Relaxed structures from a DFT study of Sn at the Σ5 (210)[001] symmetric tilt grain boundary in fcc Rh

They can include metastable forms and reference structures, such as a clean host or a free molecule. Learned potentials proposed many of the starting structures, and made any amorphous part.

A bicrystal and its third vector (Rh149Sn), relaxed in r2SCAN:
150
Lattice="9.5015 -4.2492 -0.0028 0 8.4984 0.0056 0 0.0172 26.2952" pbc="T T T"
Rh 6.652 -1.653 1.14
Rh 0.95 2.596 1.146
Rh 4.75 2.597 1.145
Rh 8.552 2.596 1.146
Rh 2.849 6.845 1.146
Rh 8.551 -3.381 1.782
Rh 2.85 0.868 1.788
Rh 6.652 0.869 1.786
Rh 0.95 5.118 1.79
Rh 4.75 5.118 1.786
Rh 4.751 -0.835 2.69
Rh 8.551 -0.834 2.694
Rh 2.851 3.415 2.697
Rh 6.651 3.415 2.696
Rh 0.95 7.665 2.699
Rh 6.649 -2.554 3.573
Rh 0.95 1.694 3.58
Rh 4.751 1.695 3.579
Rh 8.551 1.695 3.579
Rh 2.85 5.944 3.579
Rh 2.85 0.013 4.376
Rh 6.65 0.013 4.377
Rh 0.949 4.26 4.377
Rh 4.75 4.262 4.376
Rh 8.55 4.262 4.376
Rh 4.751 -1.692 5.242
Rh 8.551 -1.692 5.247
Rh 2.85 2.557 5.249
Rh 6.65 2.556 5.248
Rh 0.95 6.806 5.25
Rh 0.95 0.864 6.131
Rh 4.751 0.863 6.126
Rh 8.551 0.863 6.126
Rh 2.851 5.113 6.126
Rh 6.651 5.113 6.127
Rh 2.851 -0.822 6.903
Rh 6.651 -0.822 6.905
Rh 0.95 3.428 6.914
Rh 4.749 3.427 6.91
Rh 8.55 3.427 6.909
Rh 8.554 -2.52 7.794
Rh 2.848 1.729 7.799
Rh 6.652 1.729 7.798
Rh 0.95 5.984 7.789
Rh 4.749 5.978 7.798
Rh 0.95 0.025 8.669
Rh 4.748 0.025 8.655
Rh 8.553 0.028 8.662
Rh 2.849 4.277 8.662
Rh 6.653 4.274 8.655
Rh 6.644 -1.664 9.449
Rh 0.95 2.597 9.475
Rh 4.757 2.585 9.454
Rh 8.55 2.593 9.461
Rh 2.85 6.843 9.461
Rh 6.649 0.863 10.343
Rh 4.752 5.113 10.343
Rh 8.546 -3.383 10.351
Rh 2.855 0.866 10.356
Rh 0.95 5.147 10.357
Rh 4.77 -0.824 11.239
Rh 8.528 -0.846 11.22
Rh 2.874 3.403 11.221
Rh 6.631 3.426 11.244
Rh 0.95 7.645 11.253
Rh 6.642 -2.559 11.91
Rh 0.949 1.659 11.91
Rh 4.759 1.69 11.916
Rh 8.509 1.722 11.914
Rh 2.891 5.971 11.914
Rh 2.868 0.017 13.102
Rh 6.642 0.015 13.1
Sn 0.95 4.227 13.107
Rh 4.762 4.264 13.107
Rh 8.535 4.267 13.108
Rh 6.644 -2.559 14.293
Rh 0.951 1.657 14.304
Rh 4.757 1.69 14.298
Rh 8.511 1.72 14.3
Rh 2.891 5.969 14.3
Rh 4.771 -0.825 14.961
Rh 8.528 -0.846 14.99
Rh 2.875 3.402 14.992
Rh 6.633 3.425 14.967
Rh 0.951 7.644 14.961
Rh 8.547 -3.385 15.852
Rh 2.856 0.865 15.858
Rh 6.649 0.863 15.87
Rh 0.95 5.146 15.864
Rh 4.754 5.112 15.87
Rh 0.95 2.596 16.738
Rh 6.644 -1.665 16.754
Rh 4.757 2.584 16.76
Rh 8.55 2.592 16.752
Rh 2.851 6.842 16.753
Rh 0.951 0.024 17.539
Rh 8.553 0.027 17.549
Rh 4.749 0.024 17.551
Rh 2.85 4.276 17.552
Rh 6.654 4.273 17.556
Rh 8.554 -2.521 18.409
Rh 2.848 1.728 18.414
Rh 6.652 1.729 18.416
Rh 0.95 5.983 18.431
Rh 4.75 5.978 18.416
Rh 2.852 -0.823 19.299
Rh 6.652 -0.823 19.298
Rh 0.95 3.426 19.299
Rh 4.75 3.426 19.303
Rh 8.551 3.426 19.305
Rh 0.951 0.863 20.081
Rh 4.751 0.862 20.085
Rh 8.551 0.862 20.086
Rh 2.851 5.111 20.086
Rh 6.652 5.111 20.085
Rh 4.752 -1.693 20.961
Rh 8.552 -1.693 20.962
Rh 2.851 2.557 20.965
Rh 6.651 2.556 20.966
Rh 0.951 6.806 20.964
Rh 2.851 0.012 21.832
Rh 6.651 0.012 21.832
Rh 0.95 4.259 21.839
Rh 4.751 4.261 21.837
Rh 8.551 4.261 21.838
Rh 6.65 -2.555 22.627
Rh 0.951 1.694 22.632
Rh 4.753 1.694 22.633
Rh 8.552 1.694 22.633
Rh 2.852 5.943 22.633
Rh 4.751 -0.832 23.513
Rh 8.551 -0.832 23.515
Rh 2.851 3.417 23.517
Rh 6.652 3.417 23.518
Rh 0.951 7.667 23.515
Rh 8.551 -3.378 24.419
Rh 2.85 0.872 24.425
Rh 6.652 0.872 24.427
Rh 0.95 5.122 24.428
Rh 4.75 5.121 24.427
Rh 6.652 -1.658 25.066
Rh 0.95 2.591 25.071
Rh 4.75 2.591 25.072
Rh 8.552 2.591 25.072
Rh 2.849 6.84 25.072
Rh 0.95 0.048 26.257
Rh 4.749 0.043 26.257
Rh 8.554 0.045 26.258
Rh 2.847 4.294 26.258
Rh 6.653 4.292 26.257

A bicrystal and its third vector (Rh59Sn), relaxed in r2SCAN:
60
Lattice="5.7009 -4.2492 -0.003 1.9003 4.2492 0.0027 -0.0009 0.0171 26.3806" pbc="T T T"
Rh 2.851 -1.652 1.142
Rh 6.649 -1.653 1.143
Rh 4.749 -3.383 1.784
Rh 2.851 0.869 1.785
Rh 4.75 -0.835 2.696
Rh 2.85 3.416 2.696
Rh 0.952 1.696 3.578
Rh 4.749 1.695 3.577
Rh 2.851 0.013 4.375
Rh 6.651 0.012 4.374
Rh 4.751 -1.693 5.247
Rh 2.85 2.557 5.25
Rh 0.952 0.867 6.123
Rh 4.749 0.867 6.124
Rh 2.85 -0.819 6.906
Rh 6.655 -0.818 6.907
Rh 4.751 -2.515 7.786
Rh 2.854 1.731 7.806
Rh 0.946 0.034 8.653
Rh 4.757 0.025 8.656
Rh 2.858 -1.665 9.452
Rh 6.65 -1.653 9.468
Rh 2.853 0.862 10.35
Rh 4.753 -3.361 10.355
Rh 4.726 -0.841 11.225
Rh 2.87 3.402 11.197
Rh 0.986 1.689 11.934
Rh 4.72 1.714 11.948
Rh 2.851 0.026 13.148
Sn 6.648 -0.023 13.147
Rh 0.984 1.689 14.366
Rh 4.719 1.711 14.351
Rh 4.725 -0.843 15.067
Rh 2.869 3.4 15.102
Rh 4.752 -3.363 15.939
Rh 2.852 0.86 15.95
Rh 2.856 -1.667 16.842
Rh 6.648 -1.655 16.826
Rh 0.945 0.032 17.643
Rh 4.755 0.023 17.639
Rh 4.749 -2.517 18.508
Rh 2.853 1.729 18.494
Rh 2.849 -0.821 19.388
Rh 6.653 -0.821 19.387
Rh 0.951 0.865 20.174
Rh 4.747 0.864 20.174
Rh 4.75 -1.695 21.047
Rh 2.849 2.555 21.05
Rh 2.85 0.01 21.922
Rh 6.65 0.009 21.922
Rh 0.951 1.693 22.72
Rh 4.748 1.692 22.721
Rh 4.749 -0.835 23.598
Rh 2.849 3.416 23.604
Rh 4.748 -3.381 24.508
Rh 2.85 0.871 24.513
Rh 2.85 -1.658 25.155
Rh 6.648 -1.66 25.154
Rh 0.946 0.043 26.343
Rh 4.751 0.051 26.343
